Relaxed structures: P63/mmc WSe2(0001) on P-4m2 Ga2AsP(112) [zincblende (110)]

10 cells of WSe2(0001) on 2 of Ga2AsP(112), with [1-100] along [1-10]; the film is strained by −3.2% and −4.9% in the plane and +2.7% along its normal. The learned potential PET-MAD placed the film on the substrate, for up to three pairs of terminations. DFT then relaxed up to 6 Å on each side of the interface, with the rest of the substrate held and the rest of the film rigid, and the same atoms of each slab alone.

The interface (24 As, 48 Ga, 24 P, 80 Se and 40 W atoms), relaxed in r2SCAN+rVV10:
216
Lattice="5.5327 0 0 0 15.6892 0 0 0 64" pbc="T T F"
As 2.957 5.832 7.51
As 2.957 13.676 7.51
P 2.917 1.844 7.631
P 2.917 9.689 7.631
Ga 1.821 3.817 8.185
Ga 1.735 7.78 8.222
Ga 1.821 11.661 8.185
Ga 1.735 15.625 8.222
Ga 4.163 1.84 9.65
As 5.525 3.853 9.741
Ga 4.126 5.849 9.687
Ga 4.163 9.684 9.65
As 5.525 11.698 9.741
Ga 4.126 13.693 9.687
P 5.53 7.756 9.78
P 5.53 15.601 9.78
As 2.796 1.891 11.694
Ga 1.387 3.877 11.746
P 2.787 5.8 11.687
Ga 1.411 7.736 11.701
As 2.796 9.735 11.694
Ga 1.387 11.722 11.746
P 2.787 13.644 11.687
Ga 1.411 15.581 11.701
Ga 4.15 5.769 13.631
Ga 4.15 13.613 13.631
Ga 4.15 1.915 13.7
P 0 3.842 13.666
As 0 7.764 13.666
Ga 4.15 9.76 13.7
P 0 11.687 13.666
As 0 15.609 13.666
P 2.766 1.891 15.627
Ga 1.383 3.817 15.592
As 2.766 5.813 15.627
P 2.766 9.735 15.627
Ga 1.383 11.662 15.592
As 2.766 13.658 15.627
Ga 1.383 7.809 15.661
Ga 1.383 15.653 15.661
Ga 4.15 1.866 17.553
As 0 3.862 17.588
Ga 4.15 5.858 17.622
P 0 7.784 17.588
Ga 4.15 9.711 17.553
As 0 11.707 17.588
Ga 4.15 13.702 17.622
P 0 15.629 17.588
As 2.766 1.911 19.549
P 2.766 5.833 19.549
Ga 1.383 7.76 19.515
As 2.766 9.756 19.549
P 2.766 13.678 19.549
Ga 1.383 15.604 19.515
Ga 1.383 3.907 19.583
Ga 1.383 11.751 19.583
Ga 4.15 1.956 21.544
P 0 3.882 21.51
Ga 4.15 5.809 21.476
As 0 7.804 21.51
Ga 4.15 9.8 21.544
P 0 11.727 21.51
Ga 4.15 13.653 21.476
As 0 15.649 21.51
Ga 1.383 3.858 23.437
Ga 1.383 11.702 23.437
Ga 1.383 0.004 23.506
P 2.766 1.931 23.471
As 2.766 5.853 23.471
Ga 1.383 7.849 23.506
P 2.766 9.776 23.471
As 2.766 13.698 23.471
Ga 4.147 1.897 25.39
As 0.023 3.882 25.445
Ga 4.17 5.881 25.441
P 0.008 7.819 25.439
Ga 4.145 9.74 25.389
As 0.02 11.725 25.443
Ga 4.17 13.727 25.439
P 0.009 15.663 25.439
As 2.755 1.916 27.405
P 2.75 5.862 27.359
Ga 1.341 7.766 27.423
As 2.747 9.761 27.398
P 2.746 13.705 27.354
Ga 1.344 15.616 27.421
Ga 1.388 3.93 27.484
Ga 1.382 11.777 27.48
Ga 4.477 5.837 28.918
Ga 4.474 13.668 28.907
Ga 4.581 1.946 28.969
Ga 4.574 9.796 28.953
P 0.132 3.93 29.488
P 0.138 11.767 29.496
As 0.191 7.782 29.602
As 0.187 15.606 29.592
Se 1.495 0.502 32.793
Se 4.247 2.063 32.777
Se 1.496 3.627 32.79
Se 4.244 5.201 32.777
Se 1.487 6.758 32.783
Se 4.234 8.338 32.781
Se 1.479 9.905 32.767
Se 4.234 11.475 32.777
Se 1.483 13.052 32.772
Se 4.239 14.612 32.779
W 5.181 0.493 34.491
W 2.416 2.064 34.51
W 5.184 3.632 34.491
W 2.412 5.199 34.506
W 5.178 6.769 34.49
W 2.4 8.338 34.495
W 5.174 9.907 34.486
W 2.399 11.476 34.49
W 5.177 13.043 34.486
W 2.407 14.613 34.501
Se 1.48 0.491 36.218
Se 4.259 2.062 36.212
Se 1.481 3.632 36.221
Se 4.254 5.201 36.21
Se 1.477 6.771 36.215
Se 4.244 8.34 36.204
Se 1.473 9.908 36.208
Se 4.242 11.475 36.201
Se 1.475 13.042 36.21
Se 4.251 14.611 36.207
Se 5.181 0.497 39.506
Se 2.415 2.066 39.506
Se 5.181 3.635 39.506
Se 2.415 5.204 39.506
Se 5.181 6.773 39.506
Se 2.415 8.342 39.506
Se 5.181 9.911 39.506
Se 2.415 11.48 39.506
Se 5.181 13.049 39.506
Se 2.415 14.618 39.506
W 1.487 0.498 41.223
W 4.253 2.067 41.223
W 1.487 3.636 41.223
W 4.253 5.205 41.223
W 1.487 6.774 41.223
W 4.253 8.343 41.223
W 1.487 9.912 41.223
W 4.253 11.481 41.223
W 1.487 13.05 41.223
W 4.253 14.618 41.223
Se 5.181 0.498 42.939
Se 2.415 2.067 42.939
Se 5.181 3.636 42.939
Se 2.415 5.205 42.939
Se 5.181 6.774 42.939
Se 2.415 8.343 42.939
Se 5.181 9.912 42.939
Se 2.415 11.481 42.939
Se 5.181 13.05 42.939
Se 2.415 14.619 42.939
Se 1.482 0.497 46.227
Se 4.248 2.066 46.227
Se 1.482 3.635 46.227
Se 4.248 5.203 46.227
Se 1.482 6.772 46.227
Se 4.248 8.341 46.227
Se 1.482 9.91 46.227
Se 4.248 11.479 46.227
Se 1.482 13.048 46.227
Se 4.248 14.617 46.227
W 5.177 0.496 47.943
W 2.41 2.065 47.943
W 5.177 3.634 47.943
W 2.41 5.203 47.943
W 5.177 6.772 47.943
W 2.41 8.341 47.943
W 5.177 9.91 47.943
W 2.41 11.479 47.943
W 5.177 13.048 47.943
W 2.41 14.617 47.943
Se 1.481 0.496 49.658
Se 4.247 2.065 49.658
Se 1.481 3.634 49.658
Se 4.247 5.203 49.658
Se 1.481 6.772 49.658
Se 4.247 8.341 49.658
Se 1.481 9.91 49.658
Se 4.247 11.479 49.658
Se 1.481 13.048 49.658
Se 4.247 14.617 49.658
Se 5.169 0.492 53.012
Se 2.403 2.061 53.012
Se 5.169 3.629 53.012
Se 2.403 5.198 53.012
Se 5.169 6.767 53.012
Se 2.403 8.336 53.012
Se 5.169 9.905 53.012
Se 2.403 11.474 53.012
Se 5.169 13.043 53.012
Se 2.403 14.612 53.012
W 1.474 0.493 54.726
W 4.241 2.062 54.726
W 1.474 3.631 54.726
W 4.241 5.2 54.726
W 1.474 6.769 54.726
W 4.241 8.338 54.726
W 1.474 9.907 54.726
W 4.241 11.476 54.726
W 1.474 13.045 54.726
W 4.241 14.614 54.726
Se 5.165 0.493 56.447
Se 2.399 2.062 56.447
Se 5.165 3.631 56.447
Se 2.399 5.2 56.447
Se 5.165 6.769 56.447
Se 2.399 8.338 56.447
Se 5.165 9.907 56.447
Se 2.399 11.476 56.447
Se 5.165 13.045 56.447
Se 2.399 14.614 56.447

The strained slab of P63/mmc WSe2(0001) alone (80 Se and 40 W atoms), relaxed in r2SCAN+rVV10:
120
Lattice="5.5327 0 0 0 15.6892 0 0 0 38.4" pbc="T T F"
Se 1.472 0.49 7.358
Se 4.237 2.059 7.358
Se 1.472 3.628 7.358
Se 4.237 5.197 7.358
Se 1.472 6.766 7.358
Se 4.237 8.335 7.358
Se 1.472 9.904 7.358
Se 4.237 11.473 7.358
Se 1.472 13.042 7.358
Se 4.237 14.61 7.358
W 5.167 0.49 9.072
W 2.4 2.059 9.073
W 5.167 3.628 9.072
W 2.4 5.197 9.073
W 5.167 6.766 9.072
W 2.4 8.335 9.073
W 5.167 9.904 9.072
W 2.4 11.473 9.073
W 5.167 13.042 9.072
W 2.4 14.61 9.073
Se 1.471 0.49 10.789
Se 4.239 2.059 10.788
Se 1.471 3.628 10.789
Se 4.239 5.197 10.788
Se 1.471 6.766 10.789
Se 4.239 8.335 10.788
Se 1.471 9.904 10.789
Se 4.239 11.473 10.788
Se 1.471 13.041 10.789
Se 4.239 14.61 10.788
Se 5.144 0.493 14.124
Se 2.377 2.062 14.124
Se 5.144 3.631 14.124
Se 2.377 5.199 14.124
Se 5.144 6.768 14.124
Se 2.377 8.337 14.124
Se 5.144 9.906 14.124
Se 2.377 11.475 14.124
Se 5.144 13.044 14.124
Se 2.377 14.613 14.124
W 1.449 0.493 15.84
W 4.216 2.062 15.84
W 1.449 3.631 15.84
W 4.216 5.2 15.84
W 1.449 6.769 15.84
W 4.216 8.338 15.84
W 1.449 9.907 15.84
W 4.216 11.476 15.84
W 1.449 13.045 15.84
W 4.216 14.614 15.84
Se 5.144 0.494 17.557
Se 2.377 2.063 17.557
Se 5.144 3.631 17.557
Se 2.377 5.2 17.557
Se 5.144 6.769 17.557
Se 2.377 8.338 17.557
Se 5.144 9.907 17.557
Se 2.377 11.476 17.557
Se 5.144 13.045 17.557
Se 2.377 14.614 17.557
Se 1.444 0.492 20.845
Se 4.211 2.061 20.845
Se 1.444 3.63 20.845
Se 4.211 5.199 20.845
Se 1.444 6.768 20.845
Se 4.211 8.336 20.845
Se 1.444 9.905 20.845
Se 4.211 11.474 20.845
Se 1.444 13.043 20.845
Se 4.211 14.612 20.845
W 5.139 0.492 22.561
W 2.373 2.061 22.561
W 5.139 3.63 22.561
W 2.373 5.198 22.561
W 5.139 6.767 22.561
W 2.373 8.336 22.561
W 5.139 9.905 22.561
W 2.373 11.474 22.561
W 5.139 13.043 22.561
W 2.373 14.612 22.561
Se 1.443 0.492 24.276
Se 4.21 2.061 24.276
Se 1.443 3.63 24.276
Se 4.21 5.199 24.276
Se 1.443 6.767 24.276
Se 4.21 8.336 24.276
Se 1.443 9.905 24.276
Se 4.21 11.474 24.276
Se 1.443 13.043 24.276
Se 4.21 14.612 24.276
Se 5.132 0.487 27.63
Se 2.365 2.056 27.63
Se 5.132 3.625 27.63
Se 2.365 5.194 27.63
Se 5.132 6.763 27.63
Se 2.365 8.332 27.63
Se 5.132 9.9 27.63
Se 2.365 11.469 27.63
Se 5.132 13.038 27.63
Se 2.365 14.607 27.63
W 1.437 0.489 29.344
W 4.203 2.058 29.344
W 1.437 3.627 29.344
W 4.203 5.196 29.344
W 1.437 6.764 29.344
W 4.203 8.333 29.344
W 1.437 9.902 29.344
W 4.203 11.471 29.344
W 1.437 13.04 29.344
W 4.203 14.609 29.344
Se 5.128 0.489 31.065
Se 2.361 2.058 31.065
Se 5.128 3.626 31.065
Se 2.361 5.195 31.065
Se 5.128 6.764 31.065
Se 2.361 8.333 31.065
Se 5.128 9.902 31.065
Se 2.361 11.471 31.065
Se 5.128 13.04 31.065
Se 2.361 14.609 31.065
